Relaxed point defects in ErTa7O19 (P-6c2)

Each is one defect in a periodic cell, named by the atoms that it adds and removes. Nearby atoms may have rearranged, and its site needn't be the most stable one. Unless it was free, the lattice is the bulk crystal's, which may come from another functional.

One O vacancy (Er6O113Ta42, charge +2), loosely relaxed in r2SCAN:
161
Lattice="9.3065 5.3731 0 0 10.7463 0 0 0 19.872" pbc="T T T"
O 1.63 3.853 1.147
O 5.138 4.866 1.107
O 2.508 7.387 1.116
O 8.736 7.406 1.15
O 4.749 9.223 1.114
O 8.257 10.229 1.145
O 2.039 10.256 1.117
O 5.623 12.766 1.103
O 7.846 14.609 1.107
O 3.13 5.477 2.643
O 0.081 10.659 2.649
O 6.097 10.709 2.629
O 3.905 3.234 3.043
O 7.059 5.75 3.04
O 4.993 7.154 3.01
O 0.564 8.178 3.002
O 3.741 11.478 3.008
O 7.624 12.496 3.045
O 1.291 1.989 3.089
Ta 2.093 3.768 3.083
Ta 5.075 5.198 3.087
O 0.729 5.473 3.092
Ta 8.425 7.051 3.086
Ta 2.121 7.171 3.076
O 7.304 8.644 3.095
Ta 5.114 9.007 3.08
Ta 2.053 10.708 3.079
Ta 8.099 10.656 3.09
Ta 5.39 12.543 3.087
Ta 8.163 14.498 3.085
O 3.088 8.953 3.214
O 6.204 3.585 3.304
O 2.451 6.951 4.917
O 5.16 9.401 4.919
O 1.696 10.52 4.918
O 8.288 14.792 4.95
O 1.93 3.97 4.955
O 4.763 5.152 4.952
O 8.685 7.086 4.956
O 7.998 10.437 4.964
O 5.565 12.292 4.955
O 6.203 3.581 6.608
O 3.104 8.956 6.586
Ta 2.251 7.17 6.845
O 9.304 8.957 6.763
Ta 1.984 10.599 6.85
O 1.569 1.783 6.889
O 3.858 3.101 6.882
Ta 1.981 3.727 6.874
Ta 5.095 5.238 6.856
O 0.777 5.845 6.89
O 6.973 5.836 6.872
O 4.653 7.169 6.878
Ta 8.44 7.173 6.874
O 0.774 8.498 6.883
O 6.951 8.476 6.892
Ta 5.084 9.113 6.85
Ta 8.202 10.616 6.88
O 3.875 11.192 6.884
Ta 5.334 12.541 6.856
O 7.781 12.543 6.878
Ta 8.19 14.478 6.854
O 3.102 5.367 7.282
O 9.302 5.378 7.287
O 6.211 10.749 7.287
O 5.128 4.861 8.821
O 2.537 7.389 8.813
O 4.741 9.246 8.813
O 2.03 10.232 8.814
O 5.641 12.759 8.823
O 7.845 14.626 8.822
O 1.664 3.865 8.851
O 8.717 7.372 8.852
O 8.231 10.262 8.854
Ta 0 3.582 9.944
Ta 6.205 3.583 9.94
Ta 3.101 8.955 9.935
Er 3.101 5.368 9.98
Er 9.299 5.377 9.981
Er 6.209 10.752 9.981
O 0.581 2.027 11.039
O 4.562 3.863 11.029
O 1.058 4.864 11.038
O 7.269 4.862 11.03
O 3.675 7.395 11.028
O 1.46 9.236 11.026
O 7.666 9.229 11.038
O 4.167 10.233 11.026
O 6.779 12.768 11.031
O 0 0.001 12.513
O 3.102 5.373 12.513
O 6.205 10.747 12.513
Ta 0.864 1.788 13.028
O 2.328 3.127 12.982
Ta 4.216 3.72 13.023
Ta 1.119 5.223 13.027
Ta 7.324 5.225 13.026
O 5.443 5.844 12.972
O 1.537 7.164 12.976
Ta 3.967 7.162 13.019
O 7.745 7.165 12.979
O 5.432 8.499 12.978
Ta 1.114 9.093 13.018
Ta 7.32 9.094 13.026
Ta 4.221 10.597 13.02
O 2.34 11.216 12.975
O 8.543 11.214 12.98
O 4.639 12.538 12.971
Ta 7.069 12.534 13.025
O 8.534 13.87 12.974
O 0 3.584 13.242
O 6.204 3.584 13.234
O 3.102 8.957 13.228
O 0.618 1.551 14.912
O 4.133 4.061 14.903
O 1.451 5.138 14.912
O 7.66 5.137 14.904
O 3.72 6.926 14.903
O 1.034 9.428 14.903
O 7.237 9.429 14.912
O 4.55 10.511 14.903
O 6.819 12.294 14.905
O -0.001 3.585 16.604
O 6.204 3.585 16.584
O 3.101 8.958 16.589
Ta 0.863 1.787 16.78
O 2.326 3.127 16.838
Ta 4.215 3.718 16.772
Ta 1.122 5.224 16.778
Ta 7.321 5.228 16.772
O 5.443 5.847 16.831
O 1.54 7.165 16.841
Ta 3.967 7.162 16.77
O 7.744 7.167 16.841
O 5.428 8.502 16.838
Ta 1.113 9.094 16.77
Ta 7.318 9.097 16.78
Ta 4.221 10.597 16.77
O 2.339 11.214 16.84
O 8.545 11.212 16.839
O 4.637 12.538 16.833
Ta 7.072 12.535 16.773
O 8.535 13.87 16.829
O 3.105 5.376 17.305
O 0 10.745 17.303
O 6.201 10.748 17.305
O 0.568 2.012 18.794
O 4.559 3.865 18.774
O 1.076 4.862 18.796
O 7.271 4.865 18.776
O 3.679 7.396 18.785
O 1.455 9.234 18.786
O 7.658 9.245 18.795
O 4.162 10.24 18.787
O 6.781 12.765 18.775
Er 3.116 5.393 19.778
Er 0.007 10.727 19.778
Er 6.178 10.748 19.786
Ta 0 3.585 19.866
Ta 6.202 3.582 19.852
Ta 3.098 8.958 19.868

One O vacancy (Er6O113Ta42), loosely relaxed in r2SCAN:
161
Lattice="9.3065 5.3731 0 0 10.7463 0 0 0 19.872" pbc="T T T"
Ta 3.102 8.955 0.008
Ta 9.301 8.957 0.039
O 1.676 3.846 1.065
O 5.148 4.876 1.098
O 2.528 7.383 1.102
O 8.697 7.368 1.063
O 4.75 9.243 1.101
O 2.029 10.238 1.101
O 8.231 10.278 1.062
O 5.608 12.766 1.096
O 7.852 14.597 1.095
O 3.139 5.395 2.602
O 0.005 10.701 2.603
O 6.162 10.764 2.609
O 3.778 3.084 3.042
O 7.003 5.906 3.033
O 4.761 7.213 3.031
O 0.762 8.396 3.031
O 3.789 11.241 3.032
O 7.829 12.481 3.033
O 1.37 1.863 3.06
Ta 1.874 3.804 3.079
Ta 5.164 5.286 3.075
O 0.796 5.631 3.058
Ta 2.244 7.135 3.094
Ta 8.565 7.216 3.084
O 7.132 8.619 3.06
Ta 5.096 9.129 3.094
Ta 8.165 10.477 3.086
Ta 1.96 10.593 3.096
Ta 5.254 12.579 3.069
Ta 8.19 14.393 3.073
O 6.2 3.581 3.274
O 3.102 8.944 3.276
O 4.77 5.145 4.946
O 5.571 12.299 4.943
O 8.275 14.798 4.945
O 1.923 3.994 4.974
O 2.478 6.914 4.961
O 8.695 7.083 4.976
O 5.179 9.434 4.963
O 7.991 10.418 4.978
O 1.652 10.514 4.964
O 3.103 8.956 6.616
O 6.205 14.327 6.627
Ta 5.08 5.227 6.826
O 9.305 8.954 6.778
Ta 5.353 12.533 6.819
Ta 8.19 14.492 6.824
O 1.582 1.786 6.913
O 3.871 3.113 6.871
Ta 1.988 3.724 6.865
O 0.771 5.85 6.915
O 6.973 5.824 6.867
Ta 2.244 7.17 6.857
O 4.655 7.164 6.888
Ta 8.433 7.169 6.87
O 0.767 8.493 6.891
O 6.948 8.466 6.919
Ta 5.087 9.106 6.858
Ta 1.99 10.608 6.861
Ta 8.204 10.619 6.873
O 3.879 11.198 6.891
O 7.767 12.545 6.864
O 3.1 5.365 7.315
O 9.302 5.379 7.317
O 6.214 10.747 7.314
O 5.133 4.865 8.824
O 2.536 7.388 8.832
O 4.742 9.248 8.831
O 2.029 10.233 8.832
O 5.635 12.76 8.822
O 7.848 14.617 8.823
O 1.666 3.863 8.861
O 8.715 7.371 8.863
O 8.233 10.264 8.862
Ta 0.002 3.582 9.945
Ta 3.102 8.955 9.948
Ta 6.204 14.327 9.914
Er 3.104 5.363 9.958
Er 9.294 5.376 9.96
Er 6.21 10.755 9.957
O 0.581 2.023 11.043
O 4.56 3.863 11.028
O 1.063 4.864 11.043
O 7.272 4.862 11.028
O 3.679 7.391 11.034
O 1.457 9.235 11.033
O 7.664 9.233 11.042
O 4.168 10.238 11.033
O 6.779 12.764 11.03
O 0.001 0.001 12.521
O 3.102 5.373 12.523
O 6.206 10.746 12.522
Ta 0.863 1.786 13.038
O 2.33 3.124 12.987
Ta 4.217 3.721 13.019
Ta 1.123 5.222 13.04
Ta 7.325 5.223 13.019
O 5.444 5.844 12.972
O 1.54 7.166 12.981
Ta 3.964 7.159 13.03
O 7.742 7.164 12.982
O 5.429 8.499 12.982
Ta 1.115 9.097 13.029
Ta 7.319 9.096 13.035
Ta 4.225 10.595 13.03
O 2.342 11.213 12.981
O 8.546 11.217 12.983
O 4.639 12.537 12.972
Ta 7.069 12.533 13.02
O 8.535 13.87 12.974
O 0 3.584 13.238
O 6.204 3.584 13.223
O 3.102 8.957 13.226
O 0.618 1.548 14.91
O 4.143 4.056 14.9
O 1.454 5.139 14.911
O 7.651 5.131 14.9
O 3.721 6.927 14.905
O 1.035 9.427 14.905
O 7.235 9.432 14.908
O 4.55 10.51 14.906
O 6.818 12.304 14.9
O -0.001 3.584 16.565
O 6.204 3.585 16.584
O 3.102 8.957 16.577
Ta 0.865 1.792 16.799
O 2.333 3.126 16.83
Ta 4.216 3.728 16.779
Ta 1.116 5.223 16.799
Ta 7.33 5.222 16.777
O 5.444 5.842 16.83
O 1.537 7.166 16.839
Ta 3.967 7.161 16.788
O 7.741 7.162 16.831
O 5.43 8.497 16.835
Ta 1.114 9.094 16.788
Ta 7.321 9.092 16.795
Ta 4.221 10.598 16.787
O 2.342 11.217 16.838
O 8.543 11.22 16.832
O 4.641 12.54 16.833
Ta 7.063 12.531 16.778
O 8.531 13.872 16.829
O 3.104 5.375 17.285
O 0.001 10.745 17.285
O 6.203 10.748 17.286
O 0.581 2.027 18.767
O 4.559 3.866 18.774
O 1.057 4.866 18.77
O 7.27 4.866 18.775
O 3.682 7.393 18.776
O 1.458 9.233 18.775
O 7.664 9.228 18.766
O 4.165 10.238 18.776
O 6.781 12.765 18.774
Ta 6.204 3.584 19.865
Er 3.111 5.364 19.867
Er 9.293 5.372 19.863
Er 6.208 10.759 19.861

One O vacancy (Er6O113Ta42, charge +1, atomic moments summing to 0.6 μB), loosely relaxed in r2SCAN:
161
Lattice="9.3065 5.3731 0 0 10.7463 0 0 0 19.872" pbc="T T T"
Ta 0.002 3.588 0.006
Er 3.104 5.371 0.01
Ta 3.1 8.948 0.005
Er 6.198 10.75 0.036
Er 9.301 16.114 0.021
O 1.644 3.868 1.096
O 5.133 4.867 1.098
O 2.526 7.388 1.099
O 8.728 7.392 1.099
O 4.737 9.23 1.109
O 2.035 10.237 1.099
O 8.238 10.237 1.099
O 5.623 12.769 1.097
O 7.839 14.618 1.097
O 3.1 5.375 2.587
O 9.305 5.373 2.587
O 6.201 10.747 2.583
O 1.571 1.797 3.039
O 3.866 3.114 3.041
O 0.766 5.826 3.044
O 6.965 5.842 3.033
O 0.756 8.475 3.036
O 6.966 8.495 3.048
O 3.875 11.201 3.044
O 7.759 12.538 3.039
Ta 1.985 3.737 3.087
Ta 5.087 5.239 3.083
Ta 2.237 7.163 3.094
O 4.659 7.172 3.051
Ta 8.435 7.166 3.083
Ta 5.079 9.113 3.1
Ta 1.987 10.614 3.083
Ta 8.186 10.602 3.094
Ta 5.344 12.544 3.087
Ta 8.19 14.475 3.08
O 0 3.579 3.294
O 6.203 3.587 3.301
O 3.093 8.957 3.302
O 2.072 4.071 4.967
O 4.754 5.147 4.969
O 2.475 6.925 4.975
O 8.688 6.922 4.964
O 5.166 9.437 4.983
O 1.653 10.511 4.967
O 7.859 10.51 4.973
O 5.583 12.295 4.969
O 8.272 14.815 4.963
O 0.003 3.576 6.639
O 6.206 3.593 6.637
O 3.09 8.962 6.649
Ta 1.989 3.742 6.837
Ta 5.084 5.239 6.839
Ta 2.233 7.17 6.849
Ta 8.424 7.169 6.83
Ta 1.994 10.629 6.834
Ta 5.356 12.547 6.841
Ta 8.193 14.472 6.831
O 1.589 1.803 6.895
O 3.876 3.128 6.894
O 0.768 5.82 6.9
O 6.959 5.852 6.89
O 4.659 7.178 6.908
O 0.746 8.462 6.895
O 6.969 8.51 6.898
Ta 5.072 9.119 6.861
Ta 8.188 10.595 6.852
O 3.885 11.201 6.899
O 7.747 12.535 6.889
O 9.305 5.377 7.345
O 3.102 5.38 7.369
O 6.203 10.75 7.385
O 1.653 3.872 8.839
O 5.142 4.878 8.845
O 2.512 7.403 8.847
O 8.73 7.398 8.82
O 2.028 10.23 8.824
O 8.256 10.24 8.85
O 5.627 12.785 8.84
O 7.834 14.619 8.825
O 4.734 9.243 8.868
Er 0.001 0.004 9.842
Ta 0.018 3.557 9.932
Ta 6.208 3.595 9.938
Er 3.11 5.369 9.854
Er 6.216 10.769 9.877
Ta 3.074 8.974 9.95
O 0.576 1.97 11.015
O 4.539 3.866 11.045
O 7.313 4.873 11.039
O 7.711 9.211 11.043
O 1.426 9.284 11.047
O 4.096 10.306 11.038
O 6.786 12.774 11.022
O 1.117 4.819 11.079
O 3.643 7.377 11.056
O 6.276 10.723 12.454
O 0.033 10.753 12.623
O 3.116 5.303 12.664
O 2.425 2.723 12.912
O 5.533 6.024 12.941
O 1.537 7.186 12.939
Ta 0.735 1.802 13.035
Ta 4.135 3.566 12.995
Ta 7.299 5.24 13.014
Ta 1.097 5.33 13.016
Ta 3.978 7.151 13.016
O 7.819 7.204 12.991
O 5.421 8.585 12.993
Ta 1.07 9.092 13.036
Ta 7.394 9.138 13.034
Ta 4.393 10.451 13.022
O 8.519 11.217 12.983
O 4.727 12.419 12.97
Ta 7.008 12.566 13.022
O 8.488 13.867 12.993
O 6.139 3.62 13.186
O 3.071 9.015 13.167
O 0.072 3.611 13.265
O 0.73 1.494 14.901
O 4.118 3.98 14.861
O 1.446 5.145 14.88
O 7.64 5.136 14.884
O 3.707 6.994 14.889
O 1.065 9.399 14.914
O 7.236 9.443 14.893
O 4.471 10.524 14.917
O 6.809 12.299 14.892
O 9.305 8.934 16.522
O 3.092 8.969 16.627
O 6.215 14.333 16.557
Ta 0.881 1.786 16.806
O 2.322 3.168 16.832
Ta 4.233 3.757 16.758
Ta 1.125 5.19 16.769
Ta 7.339 5.223 16.775
O 5.432 5.818 16.794
O 1.507 7.14 16.829
Ta 3.977 7.176 16.785
O 7.745 7.159 16.821
O 5.451 8.476 16.82
Ta 1.093 9.043 16.802
Ta 7.327 9.103 16.797
Ta 4.205 10.626 16.816
O 8.522 11.174 16.82
Ta 7.043 12.518 16.787
O 4.67 12.56 16.844
O 8.521 13.845 16.829
O 2.382 11.292 16.89
O 3.106 5.39 17.243
O 0.015 10.732 17.247
O 6.19 10.738 17.27
O 0.567 2.015 18.772
O 4.561 3.88 18.761
O 1.065 4.853 18.759
O 7.274 4.864 18.761
O 3.681 7.384 18.769
O 1.443 9.23 18.779
O 7.664 9.234 18.766
O 4.179 10.237 18.792
O 6.779 12.761 18.772
Ta 6.196 3.585 19.858

One O vacancy (Er6O113Ta42, charge -2), loosely relaxed in r2SCAN:
161
Lattice="9.3065 5.3731 0 0 10.7463 0 0 0 19.872" pbc="T T T"
Ta 6.196 3.581 0.027
Ta 3.106 8.953 0.021
Ta 0.001 3.585 0.223
O 1.849 3.802 0.96
O 8.554 7.258 0.954
O 8.196 10.449 0.961
O 5.172 4.921 1.085
O 2.537 7.365 1.079
O 4.768 9.252 1.076
O 2.026 10.248 1.071
O 5.542 12.764 1.077
O 7.872 14.527 1.08
O 9.234 16.065 2.598
O 3.19 5.324 2.668
O 6.202 10.837 2.659
O 1.337 1.817 2.986
Ta 1.758 3.773 2.992
O 0.855 5.629 2.992
O 4.619 7.255 3.019
Ta 8.595 7.33 2.988
O 0.887 8.515 3.019
O 7.11 8.665 2.991
Ta 8.256 10.389 2.996
O 3.819 11.087 3.014
O 3.632 2.917 3.059
Ta 5.247 5.37 3.063
O 6.942 6.095 3.051
Ta 2.388 7.089 3.089
Ta 5.071 9.256 3.086
Ta 1.859 10.491 3.086
O 8.048 12.44 3.059
Ta 5.128 12.594 3.054
Ta 8.233 14.271 3.055
O 6.198 14.319 3.189
O 3.108 8.941 3.301
O 4.844 5.158 4.941
O 5.512 12.356 4.935
O 8.248 14.739 4.93
O 1.986 3.973 4.961
O 2.452 6.914 4.976
O 8.654 7.036 4.954
O 5.2 9.414 4.974
O 1.653 10.54 4.971
O 7.971 10.483 4.962
O 3.105 8.944 6.622
O 6.19 3.588 6.662
O 0.008 3.592 6.787
Ta 2.006 3.714 6.8
Ta 5.078 5.238 6.822
Ta 8.459 7.17 6.798
Ta 8.185 10.616 6.805
Ta 5.366 12.528 6.813
Ta 8.167 14.518 6.812
O 1.566 1.775 6.892
O 3.877 3.094 6.895
O 6.988 5.799 6.883
O 0.74 5.888 6.905
Ta 2.21 7.168 6.862
O 4.683 7.166 6.909
O 0.764 8.525 6.897
O 6.963 8.477 6.895
Ta 5.095 9.103 6.859
Ta 1.989 10.593 6.861
O 3.882 11.182 6.9
O 7.727 12.564 6.872
O 3.094 5.37 7.298
O 9.303 5.382 7.329
O 6.211 10.745 7.327
O 5.127 4.869 8.837
O 2.527 7.384 8.841
O 4.751 9.24 8.847
O 2.033 10.242 8.847
O 5.625 12.759 8.844
O 7.845 14.611 8.839
O 1.67 3.873 8.859
O 8.717 7.372 8.865
O 8.227 10.266 8.865
Ta 0.001 3.584 9.911
Ta 6.203 3.581 9.9
Er 9.288 5.412 9.948
Ta 3.103 8.956 9.946
Er 6.241 10.743 9.948
Er 3.075 5.342 9.958
O 4.553 3.863 11.04
O 7.268 4.868 11.038
O 3.671 7.392 11.043
O 1.462 9.239 11.043
O 4.167 10.23 11.043
O 6.782 12.768 11.041
O 0.574 2.027 11.061
O 1.066 4.858 11.062
O 7.671 9.238 11.061
O 3.105 5.372 12.543
O 9.303 5.374 12.538
O 6.205 10.751 12.54
O 2.328 3.116 13.007
Ta 4.207 3.707 13.017
Ta 7.322 5.228 13.023
O 5.457 5.865 12.969
O 1.534 7.169 12.985
Ta 3.97 7.161 13.031
O 7.754 7.168 13.009
O 5.429 8.508 12.987
Ta 1.118 9.102 13.033
Ta 4.222 10.588 13.033
O 2.334 11.201 12.989
O 8.542 11.215 13.003
O 4.629 12.533 12.969
Ta 7.072 12.538 13.021
O 8.534 13.871 12.977
Ta 0.845 1.784 13.068
Ta 1.128 5.221 13.064
Ta 7.327 9.113 13.064
O 6.199 3.587 13.235
O 3.103 8.953 13.247
O 0.003 3.588 13.252
O 0.631 1.559 14.939
O 4.142 4.063 14.901
O 1.442 5.143 14.934
O 7.651 5.132 14.907
O 3.723 6.915 14.904
O 1.024 9.429 14.908
O 7.239 9.42 14.934
O 4.556 10.517 14.906
O 6.812 12.304 14.904
O 3.101 8.956 16.542
O 0 3.583 16.577
O 6.203 3.585 16.574
Ta 4.217 3.735 16.778
Ta 7.338 5.214 16.788
O 5.447 5.837 16.826
O 1.527 7.164 16.838
Ta 3.98 7.169 16.787
O 5.436 8.494 16.832
Ta 1.115 9.081 16.795
Ta 4.208 10.601 16.789
O 2.344 11.222 16.843
O 8.527 11.216 16.848
O 4.645 12.544 16.823
Ta 7.051 12.53 16.783
O 8.524 13.872 16.826
Ta 0.862 1.803 16.869
O 2.339 3.135 16.85
Ta 1.103 5.216 16.858
O 7.75 7.151 16.86
Ta 7.334 9.088 16.862
O 3.109 5.383 17.307
O 0.005 10.735 17.308
O 6.192 10.749 17.31
O 0.626 2.035 18.8
O 4.572 3.862 18.767
O 7.259 4.849 18.777
O 1.034 4.897 18.792
O 3.699 7.415 18.753
O 1.471 9.204 18.761
O 7.654 9.197 18.792
O 4.138 10.236 18.756
O 6.77 12.779 18.769
Er 3.118 5.352 19.8
Er 6.214 10.771 19.814
Er 9.278 5.366 19.859

One O vacancy (Er6O113Ta42, charge -1, atomic moments summing to 0.7 μB), loosely relaxed in r2SCAN:
161
Lattice="9.3065 5.3731 0 0 10.7463 0 0 0 19.872" pbc="T T T"
Ta 6.198 3.582 0.016
Ta 3.103 8.953 0.021
Ta 0.002 3.585 0.162
O 1.795 3.829 0.999
O 8.612 7.288 0.995
O 8.199 10.386 1.003
O 5.159 4.909 1.089
O 2.533 7.367 1.091
O 4.765 9.25 1.087
O 2.023 10.245 1.084
O 5.564 12.76 1.084
O 7.868 14.552 1.086
O 9.239 16.067 2.617
O 3.181 5.332 2.664
O 6.198 10.829 2.661
O 1.336 1.828 3.02
O 3.649 2.933 3.042
Ta 1.801 3.781 3.033
O 0.843 5.625 3.025
O 6.94 6.08 3.033
O 4.617 7.25 3.027
Ta 8.577 7.285 3.032
O 0.877 8.512 3.026
O 7.119 8.661 3.023
Ta 8.224 10.427 3.039
O 3.821 11.094 3.025
O 8.027 12.447 3.038
Ta 5.145 12.589 3.05
Ta 5.228 5.359 3.058
Ta 2.372 7.1 3.095
Ta 5.065 9.242 3.091
Ta 1.87 10.497 3.092
Ta 8.228 14.29 3.052
O 6.198 14.321 3.195
O 3.105 8.942 3.316
O 4.828 5.148 4.931
O 5.531 12.349 4.926
O 8.247 14.753 4.922
O 1.949 3.975 4.966
O 2.452 6.908 4.975
O 8.669 7.07 4.962
O 5.204 9.416 4.974
O 1.65 10.539 4.972
O 7.994 10.452 4.967
O 6.193 3.587 6.648
O 3.105 8.945 6.613
O 0.007 3.592 6.781
Ta 2.003 3.71 6.831
Ta 5.076 5.235 6.815
Ta 8.451 7.173 6.833
Ta 8.193 10.618 6.839
Ta 5.366 12.527 6.806
Ta 8.17 14.516 6.806
O 1.572 1.777 6.907
O 3.874 3.097 6.873
O 6.989 5.804 6.861
O 0.741 5.887 6.917
Ta 2.213 7.171 6.862
O 4.682 7.164 6.894
O 0.763 8.519 6.884
O 6.962 8.475 6.911
Ta 5.091 9.1 6.86
Ta 1.992 10.594 6.861
O 3.883 11.186 6.886
O 7.734 12.557 6.852
O 3.094 5.369 7.284
O 9.303 5.38 7.318
O 6.212 10.745 7.316
O 5.126 4.866 8.822
O 2.536 7.384 8.832
O 4.745 9.247 8.838
O 2.031 10.233 8.837
O 5.628 12.76 8.828
O 7.845 14.613 8.823
O 1.669 3.876 8.853
O 8.722 7.373 8.861
O 8.228 10.266 8.86
Ta 0.003 3.585 9.926
Ta 6.202 3.581 9.896
Ta 3.103 8.955 9.947
Er 3.089 5.352 9.965
Er 9.292 5.396 9.957
Er 6.227 10.749 9.957
O 4.558 3.865 11.034
O 7.269 4.863 11.031
O 3.672 7.392 11.041
O 1.462 9.236 11.039
O 4.166 10.231 11.04
O 6.778 12.768 11.035
O 0.576 2.027 11.053
O 1.067 4.859 11.054
O 7.672 9.238 11.052
O 3.105 5.371 12.535
O 9.304 5.374 12.527
O 6.206 10.75 12.53
O 2.329 3.116 12.998
Ta 4.209 3.708 13.017
Ta 7.322 5.226 13.019
O 5.456 5.862 12.969
O 1.536 7.168 12.984
Ta 3.97 7.16 13.034
O 7.754 7.168 12.998
O 5.429 8.507 12.987
Ta 1.118 9.102 13.034
Ta 4.224 10.589 13.036
O 2.334 11.2 12.988
O 8.543 11.214 12.994
O 4.631 12.533 12.969
Ta 7.072 12.538 13.019
O 8.535 13.871 12.976
Ta 0.849 1.783 13.059
Ta 1.128 5.224 13.058
Ta 7.326 9.109 13.056
O 0.004 3.588 13.25
O 6.2 3.586 13.232
O 3.103 8.953 13.245
O 0.626 1.551 14.931
O 4.141 4.061 14.9
O 1.45 5.143 14.928
O 7.652 5.132 14.904
O 3.723 6.917 14.908
O 1.026 9.429 14.911
O 7.236 9.427 14.927
O 4.557 10.515 14.91
O 6.814 12.303 14.902
O 0.001 3.583 16.568
O 6.203 3.585 16.578
O 3.101 8.956 16.555
Ta 0.864 1.801 16.844
O 2.338 3.134 16.844
Ta 4.218 3.735 16.777
Ta 1.106 5.219 16.837
Ta 7.337 5.214 16.782
O 5.445 5.835 16.831
O 1.527 7.164 16.843
Ta 3.978 7.167 16.789
O 5.436 8.493 16.838
Ta 1.114 9.083 16.795
Ta 7.332 9.089 16.838
Ta 4.21 10.602 16.791
O 2.345 11.223 16.846
O 8.531 11.217 16.843
O 4.648 12.544 16.829
Ta 7.053 12.531 16.78
O 8.524 13.874 16.83
O 7.748 7.154 16.851
O 3.107 5.381 17.309
O 0.005 10.738 17.311
O 6.195 10.748 17.313
O 0.608 2.039 18.788
O 4.569 3.861 18.772
O 1.038 4.882 18.784
O 7.259 4.854 18.779
O 3.692 7.41 18.764
O 1.469 9.21 18.768
O 7.668 9.21 18.783
O 4.145 10.234 18.766
O 6.774 12.777 18.773
Er 3.114 5.356 19.799
Er 9.284 5.369 19.836
Er 6.214 10.765 19.806

One O vacancy (Er6O113Ta42, charge +2), relaxed in HSE06:
161
Lattice="9.3065 5.3731 0 0 10.7463 0 0 0 19.872" pbc="T T T"
Ta -0.001 3.584 -0.001
O 5.135 4.855 1.112
O 2.522 7.391 1.122
O 4.74 9.232 1.121
O 2.037 10.243 1.124
O 5.635 12.77 1.108
O 7.837 14.616 1.111
O 1.624 3.861 1.153
O 8.747 7.407 1.156
O 8.252 10.217 1.151
O 6.093 10.706 2.65
O 3.128 5.483 2.662
O 0.084 10.657 2.668
O 4.997 7.152 3.012
O 0.56 8.174 2.999
O 3.739 11.487 3.008
O 1.286 1.993 3.093
O 3.906 3.247 3.053
Ta 2.091 3.77 3.089
Ta 5.078 5.199 3.091
O 0.727 5.463 3.098
O 7.068 5.743 3.052
Ta 8.426 7.051 3.092
Ta 2.113 7.179 3.08
O 7.311 8.646 3.099
Ta 5.111 8.997 3.085
Ta 2.061 10.716 3.083
Ta 8.098 10.655 3.096
Ta 5.387 12.547 3.091
O 7.614 12.491 3.057
Ta 8.163 14.493 3.088
O 3.088 8.954 3.22
O 6.205 3.586 3.301
O 2.431 6.969 4.921
O 5.152 9.377 4.923
O 1.721 10.528 4.921
O 1.934 3.959 4.959
O 4.786 5.156 4.956
O 8.676 7.088 4.96
O 8.004 10.444 4.967
O 5.549 12.311 4.959
O 8.28 14.77 4.954
O 6.203 3.581 6.625
O 3.104 8.955 6.607
O 9.304 8.957 6.76
O 1.571 1.782 6.894
O 3.857 3.1 6.887
Ta 1.98 3.722 6.875
Ta 5.098 5.239 6.86
O 0.777 5.846 6.896
O 6.972 5.837 6.88
Ta 2.249 7.171 6.851
O 4.649 7.168 6.888
Ta 8.437 7.176 6.876
O 0.776 8.5 6.891
O 6.949 8.474 6.897
Ta 5.084 9.11 6.855
Ta 1.986 10.599 6.854
Ta 8.206 10.618 6.881
O 3.876 11.189 6.894
Ta 5.33 12.543 6.859
O 7.783 12.542 6.884
Ta 8.19 14.474 6.857
O 3.101 5.366 7.269
O 9.302 5.378 7.273
O 6.211 10.748 7.273
O 1.654 3.874 8.848
O 5.123 4.85 8.823
O 2.546 7.39 8.816
O 8.731 7.376 8.848
O 4.737 9.252 8.816
O 2.027 10.222 8.816
O 8.226 10.246 8.849
O 5.651 12.76 8.825
O 7.84 14.633 8.823
Ta 0 3.582 9.946
Ta 6.205 3.583 9.94
Ta 3.102 8.955 9.936
Er 3.102 5.368 9.983
Er 9.301 5.376 9.983
Er 6.209 10.751 9.984
O 0.57 2.028 11.042
O 4.571 3.874 11.034
O 1.063 4.854 11.041
O 7.273 4.852 11.033
O 3.666 7.397 11.032
O 1.468 9.247 11.031
O 7.674 9.24 11.042
O 4.172 10.223 11.03
O 6.77 12.77 11.035
O 0 0.001 12.529
O 3.102 5.374 12.53
O 6.205 10.748 12.529
Ta 0.866 1.791 13.026
O 2.328 3.128 12.98
Ta 4.217 3.718 13.022
Ta 1.116 5.224 13.026
Ta 7.32 5.226 13.023
O 5.443 5.845 12.971
O 1.537 7.164 12.972
Ta 3.97 7.164 13.018
O 7.744 7.165 12.976
O 5.432 8.5 12.977
Ta 1.115 9.09 13.017
Ta 7.32 9.092 13.026
Ta 4.217 10.599 13.019
O 2.34 11.218 12.973
O 8.544 11.215 12.978
O 4.639 12.538 12.969
Ta 7.071 12.537 13.024
O 8.534 13.871 12.974
O 0 3.584 13.228
O 6.205 3.585 13.222
O 3.101 8.958 13.216
O 0.63 1.568 14.907
O 4.142 4.043 14.899
O 1.429 5.14 14.908
O 7.638 5.141 14.899
O 3.731 6.943 14.898
O 1.043 9.411 14.898
O 7.247 9.411 14.908
O 4.529 10.513 14.898
O 6.831 12.309 14.899
O -0.001 3.584 16.604
O 6.204 3.584 16.583
O 3.1 8.958 16.589
Ta 0.864 1.789 16.775
O 2.326 3.127 16.826
Ta 4.215 3.714 16.766
Ta 1.118 5.223 16.773
Ta 7.317 5.229 16.766
O 5.443 5.848 16.821
O 1.54 7.164 16.83
Ta 3.968 7.165 16.765
O 7.743 7.167 16.83
O 5.429 8.502 16.826
Ta 1.114 9.09 16.764
Ta 7.319 9.094 16.776
Ta 4.218 10.598 16.765
O 2.339 11.215 16.83
O 8.544 11.213 16.83
O 4.636 12.537 16.822
Ta 7.074 12.536 16.768
O 8.536 13.868 16.818
O 3.104 5.376 17.285
O 0 10.744 17.283
O 6.201 10.748 17.285
O 0.553 2.016 18.784
O 4.569 3.877 18.764
O 1.079 4.845 18.787
O 7.276 4.851 18.765
O 3.667 7.399 18.775
O 1.465 9.244 18.775
O 7.671 9.256 18.785
O 4.167 10.224 18.777
O 6.767 12.767 18.765
Er 3.116 5.394 19.775
Er 0.009 10.726 19.775
Er 6.178 10.747 19.784
Ta 6.202 3.582 19.852
Ta 3.099 8.957 19.869
